Relaxed structures: Ibam SiSe2(110) on Pm-3m KNiF3(100)

2 cells of SiSe2(110) on 2 of KNiF3(100), with [001] along [011]; the film is strained by −1.1% and −3.9% in the plane and +0.8% along its normal. The learned potential PET-MAD placed the film on the substrate, for up to three pairs of terminations. DFT then relaxed up to 6 Å on each side of the interface, with the rest of the substrate held and the rest of the film rigid, and the same atoms of each slab alone.

The interface (60 F, 20 K, 20 Ni, 32 Se and 16 Si atoms), relaxed in r2SCAN+rVV10:
148
Lattice="5.62 0 0 0 11.2399 0 0 0 53.76" pbc="T T F"
F 5.616 0.002 7.248
F 2.809 2.811 7.249
F 5.616 5.622 7.248
F 2.809 8.431 7.249
K 2.814 0.005 7.333
K 0 2.812 7.335
K 2.814 5.625 7.333
K 0 8.432 7.335
Ni 5.619 0.001 9.22
F 1.404 1.406 9.239
F 4.213 1.405 9.239
Ni 2.81 2.811 9.221
F 1.404 4.216 9.238
F 4.215 4.215 9.24
Ni 5.619 5.621 9.22
F 1.404 7.026 9.239
F 4.213 7.025 9.239
Ni 2.81 8.431 9.221
F 1.404 9.836 9.238
F 4.215 9.835 9.24
F 0 0.001 11.207
K 2.808 0.002 11.221
F 2.808 2.811 11.208
K 5.618 2.811 11.223
F 0 5.621 11.207
K 2.808 5.622 11.221
F 2.808 8.431 11.208
K 5.618 8.431 11.223
Ni 0 0 13.186
F 1.405 1.405 13.186
F 4.215 1.405 13.186
Ni 2.81 2.81 13.186
F 1.405 4.215 13.186
F 4.215 4.215 13.186
Ni 0 5.62 13.186
F 1.405 7.025 13.186
F 4.215 7.025 13.186
Ni 2.81 8.43 13.186
F 1.405 9.835 13.186
F 4.215 9.835 13.186
F 0 0 15.173
K 2.81 0 15.173
K 0 2.81 15.173
F 2.81 2.81 15.173
F 0 5.62 15.173
K 2.81 5.62 15.173
K 0 8.43 15.173
F 2.81 8.43 15.173
Ni 0 0 17.16
F 1.405 1.405 17.16
F 4.215 1.405 17.16
Ni 2.81 2.81 17.16
F 1.405 4.215 17.16
F 4.215 4.215 17.16
Ni 0 5.62 17.16
F 1.405 7.025 17.16
F 4.215 7.025 17.16
Ni 2.81 8.43 17.16
F 1.405 9.835 17.16
F 4.215 9.835 17.16
F 0 0 19.147
K 2.81 0 19.147
K 0 2.81 19.147
F 2.81 2.81 19.147
F 0 5.62 19.147
K 2.81 5.62 19.147
K 0 8.43 19.147
F 2.81 8.43 19.147
Ni 0 0.002 21.149
F 1.405 1.404 21.138
F 4.215 1.403 21.137
Ni 2.81 2.805 21.141
Ni 0 5.619 21.133
F 1.404 7.022 21.125
F 4.215 7.022 21.126
Ni 2.81 8.426 21.128
F 1.406 4.212 21.152
F 4.215 4.211 21.152
F 1.404 9.835 21.154
F 4.216 9.835 21.154
F 2.81 2.777 23.138
F 0 5.655 23.122
F 2.81 8.376 23.106
F 0 0.04 23.154
K 2.81 0.01 23.183
K 0 2.789 23.183
K 2.81 5.607 23.159
K 0 8.435 23.159
F 1.43 9.815 25.038
F 4.19 9.815 25.038
Ni 2.81 2.798 25.103
F 1.382 4.209 25.053
F 4.238 4.21 25.052
Ni 0 5.634 25.077
Ni 2.81 8.403 25.052
Ni 0 11.236 25.138
F 1.41 1.405 25.185
F 4.211 1.405 25.186
F 1.407 7.018 25.17
F 4.214 7.019 25.169
Se 2.813 4.565 27.533
Se 0.001 10.097 27.546
Se 0.003 6.577 28.71
Se 2.812 1.013 28.787
Si 1.412 4.883 29.279
Si 4.215 4.883 29.279
Si 1.412 10.537 29.276
Si 4.211 10.538 29.276
Se 2.812 8.798 29.683
Se 0.003 3.167 29.751
Se 2.813 5.286 31.026
Se 0.002 10.859 31.03
Se 2.817 1.494 32.58
Se 0.007 7.114 32.58
Se 0.004 3.535 33.867
Se 2.814 9.155 33.867
Si 1.415 1.826 34.333
Si 4.216 1.825 34.335
Si 1.406 7.445 34.335
Si 4.224 7.446 34.333
Se 0.006 0.116 34.806
Se 2.816 5.736 34.806
Se 2.815 2.148 36.09
Se 0.005 7.768 36.09
Se 0.007 3.97 37.722
Se 2.817 9.59 37.722
Se 0.004 0.392 39.008
Se 2.814 6.012 39.008
Si 1.406 4.301 39.476
Si 4.224 4.302 39.474
Si 1.415 9.922 39.474
Si 4.216 9.921 39.476
Se 2.816 2.593 39.947
Se 0.006 8.213 39.947
Se 0.005 4.624 41.231
Se 2.815 10.244 41.231
Se 0.008 0.946 42.838
Se 2.818 6.566 42.838
Se 2.816 2.998 44.201
Se 0.006 8.618 44.201
Si 1.409 1.263 44.591
Si 4.221 1.261 44.587
Si 1.412 6.881 44.587
Si 4.219 6.883 44.591
Se 0.005 5.151 45
Se 2.816 10.771 45
Se 0.004 1.569 46.341
Se 2.814 7.189 46.341

The strained slab of Ibam SiSe2(110) alone (32 Se and 16 Si atoms), relaxed in r2SCAN+rVV10:
48
Lattice="5.62 0 0 0 11.2399 0 0 0 32" pbc="T T F"
Se 2.824 4.553 6.572
Se 0.012 10.172 6.57
Se 2.824 0.975 7.895
Se 0.015 6.596 7.897
Si 1.422 4.868 8.323
Si 4.227 4.868 8.323
Si 1.415 10.486 8.321
Si 4.231 10.487 8.321
Se 0.015 3.132 8.719
Se 2.824 8.751 8.716
Se 2.824 5.189 10.079
Se 0.013 10.808 10.077
Se 2.831 1.492 11.673
Se 0.021 7.112 11.673
Se 0.018 3.534 12.96
Se 2.828 9.154 12.96
Si 1.428 1.825 13.426
Si 4.23 1.823 13.428
Si 1.42 7.443 13.428
Si 4.238 7.445 13.426
Se 0.02 0.115 13.899
Se 2.83 5.735 13.899
Se 2.829 2.147 15.183
Se 0.019 7.767 15.183
Se 0.021 3.969 16.815
Se 2.831 9.589 16.815
Se 0.018 0.391 18.101
Se 2.828 6.011 18.101
Si 1.42 4.3 18.57
Si 4.238 4.301 18.567
Si 1.428 9.921 18.567
Si 4.23 9.92 18.57
Se 2.83 2.592 19.041
Se 0.02 8.212 19.041
Se 0.019 4.623 20.324
Se 2.829 10.243 20.324
Se 0.022 0.945 21.931
Se 2.832 6.565 21.931
Se 2.83 2.997 23.294
Se 0.02 8.616 23.294
Si 1.423 1.262 23.684
Si 4.235 1.26 23.681
Si 1.425 6.88 23.681
Si 4.233 6.882 23.684
Se 0.019 5.149 24.093
Se 2.829 10.769 24.093
Se 0.018 1.567 25.434
Se 2.828 7.187 25.434

The interface (60 F, 20 K, 20 Ni, 32 Se and 16 Si atoms), relaxed in r2SCAN+rVV10:
148
Lattice="5.62 0 0 0 11.2399 0 0 0 53.76" pbc="T T F"
F 1.404 1.408 7.164
F 4.214 1.406 7.161
F 1.404 4.216 7.162
F 4.214 4.218 7.164
F 1.404 7.028 7.164
F 4.214 7.026 7.161
F 1.404 9.836 7.162
F 4.214 9.838 7.164
Ni 0 0.002 7.274
Ni 2.811 2.812 7.274
Ni 0 5.622 7.274
Ni 2.811 8.432 7.274
F 0 0.001 9.208
K 2.813 0.002 9.15
K 0 2.815 9.152
F 2.808 2.811 9.209
F 0 5.621 9.208
K 2.813 5.622 9.15
K 0 8.435 9.152
F 2.808 8.431 9.209
Ni 0 0 11.184
F 1.404 1.407 11.175
F 4.213 1.404 11.174
Ni 2.811 2.81 11.184
F 1.406 4.214 11.174
F 4.215 4.213 11.175
Ni 0 5.62 11.184
F 1.404 7.026 11.175
F 4.213 7.024 11.174
Ni 2.811 8.43 11.184
F 1.406 9.834 11.174
F 4.215 9.833 11.175
F 0 0 13.156
K 2.81 0 13.156
K 0 2.81 13.156
F 2.81 2.81 13.156
F 0 5.62 13.156
K 2.81 5.62 13.156
K 0 8.43 13.156
F 2.81 8.43 13.156
Ni 0 0 15.143
F 1.405 1.405 15.143
F 4.215 1.405 15.143
Ni 2.81 2.81 15.143
F 1.405 4.215 15.143
F 4.215 4.215 15.143
Ni 0 5.62 15.143
F 1.405 7.025 15.143
F 4.215 7.025 15.143
Ni 2.81 8.43 15.143
F 1.405 9.835 15.143
F 4.215 9.835 15.143
F 0 0 17.13
K 2.81 0 17.13
K 0 2.81 17.13
F 2.81 2.81 17.13
F 0 5.62 17.13
K 2.81 5.62 17.13
K 0 8.43 17.13
F 2.81 8.43 17.13
Ni 0 0 19.117
F 1.405 1.405 19.117
F 4.215 1.405 19.117
Ni 2.81 2.81 19.117
F 1.405 4.215 19.117
F 4.215 4.215 19.117
Ni 0 5.62 19.117
F 1.405 7.025 19.117
F 4.215 7.025 19.117
Ni 2.81 8.43 19.117
F 1.405 9.835 19.117
F 4.215 9.835 19.117
F 2.807 2.809 21.104
K 5.618 2.809 21.087
K 2.809 5.619 21.084
F 5.617 5.619 21.105
K 0.001 8.429 21.089
F 2.811 8.43 21.105
F 0.002 11.238 21.105
K 2.81 11.238 21.084
Ni 0.001 0.001 23.111
F 1.403 1.402 23.08
F 4.215 1.403 23.069
Ni 2.807 2.804 23.11
F 1.396 4.208 23.075
F 4.209 4.216 23.075
Ni 5.616 5.622 23.111
F 1.401 7.024 23.073
F 4.213 7.023 23.08
Ni 2.81 8.425 23.112
F 1.408 9.836 23.08
F 4.221 9.829 23.077
K 2.782 5.583 24.919
K 2.835 11.211 24.927
K 5.597 2.837 24.96
K 0.016 8.453 24.97
F 5.608 0.009 25.087
F 2.814 2.796 25.079
F 0.003 5.629 25.088
F 2.803 8.42 25.081
Se 1.293 1.178 27.755
Se 4.143 6.839 27.766
Se 4.125 3.266 29.009
Se 1.308 8.894 29.04
Si 5.514 1.534 29.499
Si 2.699 1.565 29.487
Si 2.734 7.19 29.501
Si 5.538 7.159 29.517
Se 1.341 5.44 29.916
Se 4.092 11.06 29.92
Se 1.299 1.91 31.244
Se 4.131 7.521 31.263
Se 4.116 3.802 32.82
Se 1.306 9.422 32.82
Se 4.114 0.224 34.106
Se 1.304 5.844 34.106
Si 2.713 4.134 34.573
Si 5.515 4.133 34.575
Si 2.705 9.753 34.575
Si 5.523 9.754 34.573
Se 1.305 2.425 35.046
Se 4.115 8.045 35.046
Se 4.114 4.456 36.329
Se 1.304 10.076 36.329
Se 4.116 0.658 37.961
Se 1.306 6.278 37.961
Se 1.304 2.7 39.248
Se 4.114 8.32 39.248
Si 2.713 0.991 39.714
Si 5.515 0.989 39.716
Si 2.705 6.609 39.716
Si 5.523 6.611 39.714
Se 4.115 4.901 40.187
Se 1.305 10.521 40.187
Se 4.114 1.313 41.471
Se 1.304 6.933 41.471
Se 1.307 3.255 43.078
Se 4.117 8.875 43.078
Se 4.115 5.306 44.44
Se 1.305 10.926 44.44
Si 2.708 3.571 44.831
Si 5.52 3.57 44.827
Si 2.71 9.19 44.827
Si 5.518 9.191 44.831
Se 4.114 1.839 45.24
Se 1.304 7.459 45.24
Se 1.303 3.877 46.581
Se 4.113 9.497 46.581
